Relaxed surfaces of NiPt2Si6 (Immm)

Miller indices refer to the conventional cell with roughly a = 4.0 Å, b = 12.0 Å, c = 5.7 Å. A slab's termination, or an adsorbate's site, needn't be the most stable one. Unless it was free, the lattice is the bulk crystal's, which may come from another functional.

A (010) slab (2 Ni, 4 Pt and 12 Si atoms), relaxed in RPBE:
18
Lattice="4.0518 0 0 0 5.7226 0 0 0 24.2915" pbc="T T F"
Si 2.026 1.58 7.125
Si 2.026 4.143 7.125
Pt 0 0 7.21
Si 0 1.55 9.071
Si 0 4.173 9.071
Ni 2.026 2.861 9.198
Pt 0 0 11.069
Si 2.026 1.489 11.074
Si 2.026 4.233 11.074
Si 0 1.372 13.217
Pt 2.026 2.861 13.223
Si 0 4.351 13.217
Ni 0 0 15.094
Si 2.026 1.311 15.221
Si 2.026 4.411 15.221
Pt 2.026 2.861 17.082
Si 0 1.281 17.167
Si 0 4.441 17.167

A (010) slab with H added as an adsorbate (1 H, 4 Ni, 8 Pt and 24 Si atoms), relaxed in RPBE with the first 24 atoms held:
37
Lattice="4.0518 5.7226 0 -4.0518 5.7226 0 0 0 24.2915" pbc="T T F"
Si -2.026 4.143 5.875
Si 2.026 4.143 5.875
Si -2.026 7.302 5.875
Si 2.026 7.302 5.875
Pt 0 0 5.96
Pt 0 5.723 5.96
Si 0 1.55 7.821
Si 0 4.173 7.821
Si 0 7.273 7.821
Si 0 9.895 7.821
Ni -2.026 2.861 7.948
Ni 2.026 2.861 7.948
Pt 0 0 9.819
Si -2.026 4.233 9.824
Si 2.026 4.233 9.824
Pt 0 5.723 9.819
Si -2.026 7.212 9.824
Si 2.026 7.212 9.824
Si 0 1.372 11.967
Pt -2.026 2.861 11.973
Pt 2.026 2.861 11.973
Si 0 4.351 11.967
Si 0 7.095 11.967
Si 0 10.073 11.967
Ni 0 5.723 13.842
Ni 0 0.001 13.881
Si -2.007 4.421 13.957
Si 2.007 4.421 13.957
Si -2.006 7.026 13.959
Si 2.006 7.026 13.959
Si 0 1.42 15.832
Pt -2.025 2.864 15.818
Pt 2.025 2.864 15.818
Si 0 10.028 15.833
Si 0 4.443 15.939
Si 0 7.007 15.937
H 0 0.012 16.83

A (010) slab with H added as an adsorbate (1 H, 4 Ni, 8 Pt and 24 Si atoms), relaxed in RPBE with the first 24 atoms held:
37
Lattice="4.0518 5.7226 0 -4.0518 5.7226 0 0 0 24.2915" pbc="T T F"
Si -2.026 4.143 5.875
Si 2.026 4.143 5.875
Si -2.026 7.302 5.875
Si 2.026 7.302 5.875
Pt 0 0 5.96
Pt 0 5.723 5.96
Si 0 1.55 7.821
Si 0 4.173 7.821
Si 0 7.273 7.821
Si 0 9.895 7.821
Ni -2.026 2.861 7.948
Ni 2.026 2.861 7.948
Pt 0 0 9.819
Si -2.026 4.233 9.824
Si 2.026 4.233 9.824
Pt 0 5.723 9.819
Si -2.026 7.212 9.824
Si 2.026 7.212 9.824
Si 0 1.372 11.967
Pt -2.026 2.861 11.973
Pt 2.026 2.861 11.973
Si 0 4.351 11.967
Si 0 7.095 11.967
Si 0 10.073 11.967
Ni 0 0 13.855
Ni 0 5.723 13.855
Si 2.026 4.339 14.038
Si -2.026 4.419 13.977
Si 2.026 7.027 13.977
Si -2.026 7.106 14.037
Pt -2.026 2.862 15.846
Si -0.006 1.275 15.948
Si -0.005 4.448 15.949
Si 0.006 6.997 15.948
Si 0.005 10.171 15.949
Pt 2.026 2.861 16.029
H 2.026 2.861 17.67

A (010) slab with H added as an adsorbate (1 H, 4 Ni, 8 Pt and 24 Si atoms), relaxed in RPBE with the first 24 atoms held:
37
Lattice="4.0518 5.7226 0 -4.0518 5.7226 0 0 0 24.2915" pbc="T T F"
Si -2.026 4.143 5.875
Si 2.026 4.143 5.875
Si -2.026 7.302 5.875
Si 2.026 7.302 5.875
Pt 0 0 5.96
Pt 0 5.723 5.96
Si 0 1.55 7.821
Si 0 4.173 7.821
Si 0 7.273 7.821
Si 0 9.895 7.821
Ni -2.026 2.861 7.948
Ni 2.026 2.861 7.948
Pt 0 0 9.819
Si -2.026 4.233 9.824
Si 2.026 4.233 9.824
Pt 0 5.723 9.819
Si -2.026 7.212 9.824
Si 2.026 7.212 9.824
Si 0 1.372 11.967
Pt -2.026 2.861 11.973
Pt 2.026 2.861 11.973
Si 0 4.351 11.967
Si 0 7.095 11.967
Si 0 10.073 11.967
Ni -0.017 5.681 13.834
Ni 0.003 0.031 13.896
Si 1.96 7.014 13.923
Si -2.029 4.401 13.972
Si 2.039 4.391 13.991
Si -1.998 7.029 13.962
Pt -1.918 2.807 15.822
Si 0.085 6.956 15.884
Pt -1.88 8.558 15.867
Si 0.071 10.072 15.88
Si 0.083 4.403 15.972
Si -0.12 1.145 16.057
H 1.166 1.652 16.927

A (010) slab with CO added as an adsorbate (1 C, 4 Ni, 1 O, 8 Pt and 24 Si atoms), relaxed in RPBE with the first 24 atoms held:
38
Lattice="4.0518 5.7226 0 -4.0518 5.7226 0 0 0 24.2915" pbc="T T F"
Si -2.026 4.143 5.875
Si 2.026 4.143 5.875
Si -2.026 7.302 5.875
Si 2.026 7.302 5.875
Pt 0 0 5.96
Pt 0 5.723 5.96
Si 0 1.55 7.821
Si 0 4.173 7.821
Si 0 7.273 7.821
Si 0 9.895 7.821
Ni -2.026 2.861 7.948
Ni 2.026 2.861 7.948
Pt 0 0 9.819
Si -2.026 4.233 9.824
Si 2.026 4.233 9.824
Pt 0 5.723 9.819
Si -2.026 7.212 9.824
Si 2.026 7.212 9.824
Si 0 1.372 11.967
Pt -2.026 2.861 11.973
Pt 2.026 2.861 11.973
Si 0 4.351 11.967
Si 0 7.095 11.967
Si 0 10.073 11.967
Ni 0 0 13.848
Ni 0.001 5.722 13.848
Si -2.025 4.421 13.942
Si 2.026 7.024 13.942
Si 2.027 4.318 14.077
Si -2.024 7.127 14.076
Pt -2.021 2.862 15.816
Si -0.045 1.265 15.917
Si -0.044 4.458 15.919
Si 0.051 6.986 15.916
Si 0.05 10.181 15.918
Pt -2.021 8.583 16.171
C -2.019 8.566 18.129
O -2.016 8.547 19.283

A (010) slab with CO added as an adsorbate (1 C, 4 Ni, 1 O, 8 Pt and 24 Si atoms), relaxed in RPBE with the first 24 atoms held:
38
Lattice="4.0518 5.7226 0 -4.0518 5.7226 0 0 0 24.2915" pbc="T T F"
Si -2.026 4.143 5.875
Si 2.026 4.143 5.875
Si -2.026 7.302 5.875
Si 2.026 7.302 5.875
Pt 0 0 5.96
Pt 0 5.723 5.96
Si 0 1.55 7.821
Si 0 4.173 7.821
Si 0 7.273 7.821
Si 0 9.895 7.821
Ni -2.026 2.861 7.948
Ni 2.026 2.861 7.948
Pt 0 0 9.819
Si -2.026 4.233 9.824
Si 2.026 4.233 9.824
Pt 0 5.723 9.819
Si -2.026 7.212 9.824
Si 2.026 7.212 9.824
Si 0 1.372 11.967
Pt -2.026 2.861 11.973
Pt 2.026 2.861 11.973
Si 0 4.351 11.967
Si 0 7.095 11.967
Si 0 10.073 11.967
Ni 4.049 5.723 13.845
Si -2.045 4.436 13.946
Si 2.046 4.437 13.943
Ni 0 5.723 13.876
Si -2.045 7.009 13.946
Si 2.046 7.008 13.943
Pt -1.988 2.859 15.763
Si 0.031 4.249 15.814
Si 0.031 7.196 15.814
Pt -1.988 8.587 15.763
Si 0.034 1.314 15.944
Si 0.034 10.132 15.944
C 0.031 5.723 17.145
O 0.012 5.723 18.346
